Relaxed point defects in Ag2In2Se3S (C2)

Each is one defect in a periodic cell, named by the atoms that it adds and removes. Nearby atoms may have rearranged, and its site needn't be the most stable one. Unless it was free, the lattice is the bulk crystal's, which may come from another functional.

One interstitial Mg atom (Ag12In12MgS6Se18), relaxed in r2SCAN+rVV10:
49
Lattice="-6.5161 -9.1972 0.0304 6.5161 -9.1972 -0.0304 -5.4501 0 10.6156" pbc="T T T"
Se -0.034 -1.594 0.039
Se -0.021 -13.857 0.119
Ag -2.172 -6.1 0.945
Ag 4.468 -9.412 1.008
In 1.811 -8.166 1.135
Ag -1.904 -12.307 1.245
Se -3.994 -7.894 1.328
Se 2.607 -4.804 1.254
Se 2.441 -11.07 1.61
In 0.659 -15.474 2.033
In 0.724 -3.182 1.963
S -1.33 -16.786 2.695
S -1.169 -10.429 2.672
S -1.113 -4.72 2.723
In -3.24 -15.382 3.442
In -3.252 -9.322 3.378
In -3.132 -3.526 3.355
Mg 1.066 -10.29 3.717
Ag -0.862 -12.434 4.139
Se -5.209 -10.914 4.05
Se 1.331 -7.759 4.127
Se -5.267 -4.824 4.139
Ag -7.401 -9.521 4.239
Ag -0.8 -6.385 4.612
Se -2.879 -1.699 5.269
Se -2.718 -13.797 5.403
Se -2.882 -7.707 5.376
Ag -4.71 -12.287 6.335
Ag 1.737 -9.119 6.423
Ag -4.923 -6.29 6.391
Se -0.208 -10.881 6.503
Se -6.899 -7.958 6.455
Se -0.227 -4.687 6.615
In -2.032 -15.402 7.348
In -2.111 -9.26 7.274
In -2.152 -3.103 7.346
S -4.152 -4.457 7.917
S -4.079 -10.586 8.037
S -4.021 -16.684 8.138
In -6.152 -9.289 8.561
In -6.099 -3.115 8.65
In -6.041 -15.324 8.685
Se -1.569 -13.789 9.324
Se -1.373 -7.83 9.298
Se -7.936 -10.964 9.451
Ag -3.514 -6.274 9.461
Ag -9.97 -9.374 9.698
Ag -3.595 -12.21 9.86
Se -5.777 -7.468 10.269

One interstitial Mg atom (Ag12In12MgS6Se18, charge +1, atomic moments summing to 0.7 μB), relaxed in r2SCAN+rVV10:
49
Lattice="-6.5161 -9.1972 0.0304 6.5161 -9.1972 -0.0304 -5.4501 0 10.6156" pbc="T T T"
Se -0.056 -1.581 0.038
Se -0.017 -13.857 0.102
Ag 4.396 -9.422 0.976
Ag -2.154 -6.133 0.984
Ag -1.903 -12.314 1.207
In 1.759 -8.288 1.226
Se -4 -7.895 1.317
Se 2.599 -4.808 1.283
Se 2.332 -11.03 1.571
In 0.66 -15.471 2.019
In 0.718 -3.156 1.964
S -1.355 -16.788 2.655
S -1.197 -10.441 2.659
S -1.149 -4.663 2.708
In -3.271 -9.325 3.375
In -3.126 -3.437 3.374
In -3.187 -15.323 3.469
Mg 0.982 -10.371 3.789
Se 1.34 -7.775 3.941
Ag -0.937 -12.464 4.122
Se -5.23 -10.901 4.062
Se -5.27 -4.76 4.095
Ag -7.375 -9.429 4.293
Ag -0.756 -6.361 4.548
Se -2.837 -7.692 5.347
Se -2.848 -1.659 5.29
Se -2.75 -13.786 5.458
Ag 1.761 -9.14 6.334
Ag -4.855 -6.243 6.336
Ag -4.765 -12.256 6.355
Se -0.211 -10.875 6.482
Se -6.826 -7.918 6.514
Se -0.228 -4.718 6.609
In -2.111 -9.245 7.26
In -2.04 -15.421 7.366
In -2.135 -3.119 7.355
S -4.124 -4.479 7.946
S -4.058 -16.71 8.063
S -4.04 -10.601 8.063
In -6.108 -9.321 8.584
In -6.069 -3.114 8.632
In -6.052 -15.344 8.693
Se -1.401 -7.841 9.32
Se -7.946 -10.939 9.449
Se -8.007 -4.651 9.379
Ag -3.497 -6.247 9.582
Ag -9.995 -9.353 9.685
Ag -3.544 -12.302 9.81
Se -5.705 -7.545 10.396

One interstitial O atom (Ag12In12OS6Se18, charge -2), loosely relaxed in r2SCAN+rVV10:
49
Lattice="-6.5161 -9.1972 0.0304 6.5161 -9.1972 -0.0304 -5.4501 0 10.6156" pbc="T T T"
Se -0.041 -7.631 0.026
Ag 4.385 -9.37 0.846
Ag -1.955 -12.438 1.005
Ag -2.015 -6.195 1.134
Se 2.343 -4.748 1.122
Se 2.362 -10.939 1.234
Se -4.163 -7.62 1.373
In 0.654 -3.034 1.918
In 0.642 -9.158 2.035
In 0.286 -15.158 2.099
S -1.349 -17.021 2.641
S -1.34 -4.321 2.644
O -1.326 -13.914 2.653
S -1.33 -10.518 2.66
In -2.957 -15.135 3.195
In -3.318 -9.17 3.25
In -3.341 -3.037 3.369
Se 1.482 -7.599 3.904
Se -5.052 -10.936 4.054
Ag -0.688 -6.208 4.15
Se -4.994 -4.779 4.169
Ag -0.681 -12.466 4.319
Ag -7.088 -9.381 4.426
Se -2.655 -7.637 5.262
Se -2.683 -1.479 5.348
Se -2.811 -13.803 5.498
Ag 1.723 -9.175 6.043
Ag -4.613 -6.254 6.411
Ag -4.763 -12.341 6.488
Se -0.22 -10.886 6.47
Se -0.279 -4.763 6.489
Se -6.716 -7.775 6.612
In -2.034 -9.208 7.207
In -2.132 -15.4 7.344
In -2.061 -3.067 7.3
S -4.064 -16.854 7.954
S -4.064 -10.463 7.953
S -4.066 -4.376 7.957
In -6.004 -15.403 8.555
In -6.068 -3.059 8.609
In -6.093 -9.199 8.684
Se -1.427 -7.773 9.276
Ag -3.391 -12.355 9.413
Se -7.889 -10.894 9.434
Se -7.855 -4.757 9.406
Ag -3.526 -6.246 9.522
Ag -9.841 -9.204 9.844
Se -5.327 -13.819 10.414
Se -5.454 -1.468 10.558

One interstitial O atom (Ag12In12OS6Se18), loosely relaxed in r2SCAN+rVV10:
49
Lattice="-6.5161 -9.1972 0.0304 6.5161 -9.1972 -0.0304 -5.4501 0 10.6156" pbc="T T T"
Se 0.011 -13.81 0.008
Se 0.029 -1.622 0.004
Ag 4.593 -9.313 0.965
Ag -1.981 -6.141 0.988
Ag -1.983 -12.383 1.077
Se 2.53 -10.89 1.238
Se -4.004 -7.769 1.235
Se 2.559 -4.864 1.175
In 0.746 -9.147 1.931
In 0.648 -15.359 1.986
In 0.744 -3.193 1.955
S -1.303 -10.436 2.491
S -1.284 -16.769 2.654
S -1.334 -4.418 2.655
In -3.303 -9.192 3.281
In -3.254 -15.411 3.377
In -3.351 -3.103 3.355
Ag -0.829 -12.25 4.109
Se -5.03 -10.965 4.052
Se 1.365 -7.811 4.065
Se -5.299 -4.674 4.073
Ag -0.678 -6.216 4.24
Ag -7.098 -9.378 4.276
Se -3.078 -13.255 4.976
Se -2.689 -7.642 5.271
Se -2.637 -1.536 5.293
O -2.306 -14.963 5.355
Ag 1.851 -9.353 6.285
Ag -4.716 -6.211 6.265
Se -0.21 -10.919 6.49
Se -6.627 -7.954 6.579
Se -0.219 -4.78 6.56
Ag -4.759 -12.354 6.786
In -2.013 -9.219 7.217
In -2.014 -15.607 7.314
In -2.054 -3.095 7.283
S -4.059 -4.439 7.9
S -4.094 -16.769 7.973
S -3.978 -10.474 8.107
In -6.053 -3.123 8.597
In -6.055 -15.385 8.667
In -6.043 -9.245 8.729
Se -1.381 -7.852 9.328
Se -7.939 -4.784 9.261
Se -7.914 -10.904 9.404
Ag -3.417 -6.24 9.489
Ag -3.45 -12.396 9.611
Ag -9.982 -9.333 9.663
Se -5.418 -7.582 10.609

One interstitial O atom (Ag12In12OS6Se18, charge +2), relaxed in r2SCAN+rVV10:
49
Lattice="-6.5161 -9.1972 0.0304 6.5161 -9.1972 -0.0304 -5.4501 0 10.6156" pbc="T T T"
Se 0.074 -1.714 0.008
Ag 4.668 -9.298 0.826
Ag -2.006 -6.064 0.865
Ag -1.947 -12.316 0.966
Se 2.606 -10.857 1.208
Se -3.936 -7.787 1.234
Se 2.689 -4.858 1.36
In 0.717 -9.208 1.861
In 0.692 -15.394 1.958
In 0.738 -3.255 1.99
S -1.259 -10.545 2.556
S -1.136 -16.947 2.675
S -1.311 -4.498 2.657
In -3.174 -15.722 3.301
In -3.211 -9.181 3.283
In -3.283 -3.111 3.3
Se -5.012 -10.929 4.016
Se 1.288 -7.861 4.015
Se -5.234 -4.686 4.034
Ag -0.555 -12.099 4.366
Ag -0.655 -6.169 4.381
Ag -7.086 -9.445 4.468
Se -2.857 -13.103 4.978
O -2.584 -14.911 5.239
Se -2.678 -7.643 5.296
Se -2.677 -1.573 5.3
Ag 1.761 -9.404 6.143
Ag -4.698 -6.158 6.215
Ag -4.688 -12.192 6.461
Se -6.661 -7.837 6.56
Se -0.135 -4.683 6.571
Se -0.292 -10.881 6.654
In -2.162 -15.619 7.241
In -2.182 -9.204 7.29
In -2.078 -3.107 7.307
S -4.182 -16.874 7.896
S -4.048 -4.503 7.951
S -4.134 -10.496 8.114
In -6.069 -15.404 8.627
In -6.14 -9.16 8.721
In -6.078 -3.248 8.654
Se -8.092 -4.785 9.188
Se -1.437 -7.807 9.346
Se -7.972 -10.856 9.396
Ag -3.517 -12.319 9.688
Ag -10.018 -9.272 9.722
Ag -3.379 -6.116 9.708
Se -5.45 -13.861 10.612
Se -5.43 -7.562 10.614

One interstitial O atom (Ag12In12OS6Se18, charge -1, atomic moments summing to 0.8 μB), loosely relaxed in r2SCAN+rVV10:
49
Lattice="-6.5161 -9.1972 0.0304 6.5161 -9.1972 -0.0304 -5.4501 0 10.6156" pbc="T T T"
Se -0.029 -7.639 0.042
Ag -1.936 -12.512 0.902
Ag 4.442 -9.344 0.904
Ag -2.005 -6.203 1.125
Se 2.355 -4.761 1.092
Se 2.401 -10.909 1.259
Se -4.164 -7.6 1.376
In 0.642 -3.036 1.907
In 0.319 -15.097 2.103
In 0.634 -9.17 2.056
S -1.341 -16.904 2.644
S -1.338 -10.554 2.649
S -1.343 -4.334 2.646
O -1.333 -13.744 2.651
In -2.993 -15.094 3.188
In -3.317 -9.175 3.228
In -3.326 -3.024 3.384
Se 1.484 -7.594 3.906
Se -5.085 -10.909 4.025
Ag -0.68 -6.206 4.163
Se -5.024 -4.765 4.198
Ag -0.735 -12.526 4.4
Ag -7.127 -9.348 4.381
Se -2.658 -7.643 5.241
Se -2.667 -1.487 5.375
Se -2.837 -13.812 5.495
Ag 1.75 -9.166 6.032
Ag -4.8 -12.309 6.445
Se -0.201 -10.889 6.446
Ag -4.614 -6.297 6.424
Se -0.267 -4.774 6.503
Se -6.717 -7.822 6.625
In -2.052 -9.223 7.179
In -2.111 -15.427 7.342
In -2.056 -3.089 7.322
S -4.065 -16.848 7.952
S -4.066 -10.484 7.951
S -4.063 -4.406 7.957
In -6.021 -15.431 8.56
In -6.072 -3.089 8.587
In -6.08 -9.218 8.718
Se -1.416 -7.828 9.273
Se -7.865 -4.769 9.398
Ag -3.342 -12.312 9.456
Se -7.925 -10.884 9.46
Ag -3.51 -6.297 9.495
Ag -9.882 -9.176 9.866
Se -5.301 -13.817 10.412
Se -5.463 -1.49 10.536

One interstitial O atom (Ag12In12OS6Se18, charge +1, atomic moments summing to 0.7 μB), relaxed in r2SCAN+rVV10:
49
Lattice="-6.5161 -9.1972 0.0304 6.5161 -9.1972 -0.0304 -5.4501 0 10.6156" pbc="T T T"
Se 0.006 -13.829 0.003
Se 0.011 -7.573 0.009
Se 0.059 -1.659 0.007
Ag 4.611 -9.337 0.904
Ag -2.006 -6.108 0.925
Ag -1.975 -12.364 1.014
Se 2.543 -10.89 1.217
Se -3.975 -7.789 1.23
Se 2.613 -4.874 1.291
In 0.705 -9.203 1.898
In 0.675 -15.377 1.963
In 0.739 -3.205 1.985
S -1.309 -10.516 2.539
S -1.333 -4.441 2.634
S -1.186 -16.885 2.662
In -3.204 -15.632 3.297
In -3.271 -9.179 3.288
In -3.327 -3.103 3.323
Se 1.302 -7.838 4.032
Se -5.018 -10.95 4.06
Se -5.254 -4.706 4.058
Ag -0.635 -12.158 4.285
Ag -0.684 -6.17 4.289
Ag -7.104 -9.438 4.4
Se -2.981 -13.101 4.958
O -2.524 -14.886 5.242
Se -2.67 -7.641 5.285
Se -2.671 -1.565 5.301
Ag 1.804 -9.368 6.192
Ag -4.674 -6.187 6.266
Se -0.255 -10.897 6.592
Se -6.641 -7.872 6.55
Se -0.148 -4.726 6.555
Ag -4.681 -12.279 6.684
In -2.101 -15.595 7.225
In -2.096 -9.198 7.272
In -2.045 -3.101 7.295
S -4.128 -16.811 7.919
S -4.03 -4.467 7.942
S -4.049 -10.45 8.155
In -6.051 -15.39 8.645
In -6.047 -3.191 8.637
In -6.106 -9.178 8.718
Se -8.002 -4.802 9.192
Se -1.389 -7.825 9.348
Se -7.934 -10.875 9.396
Ag -3.472 -12.395 9.621
Ag -3.402 -6.197 9.609
Ag -9.997 -9.306 9.669
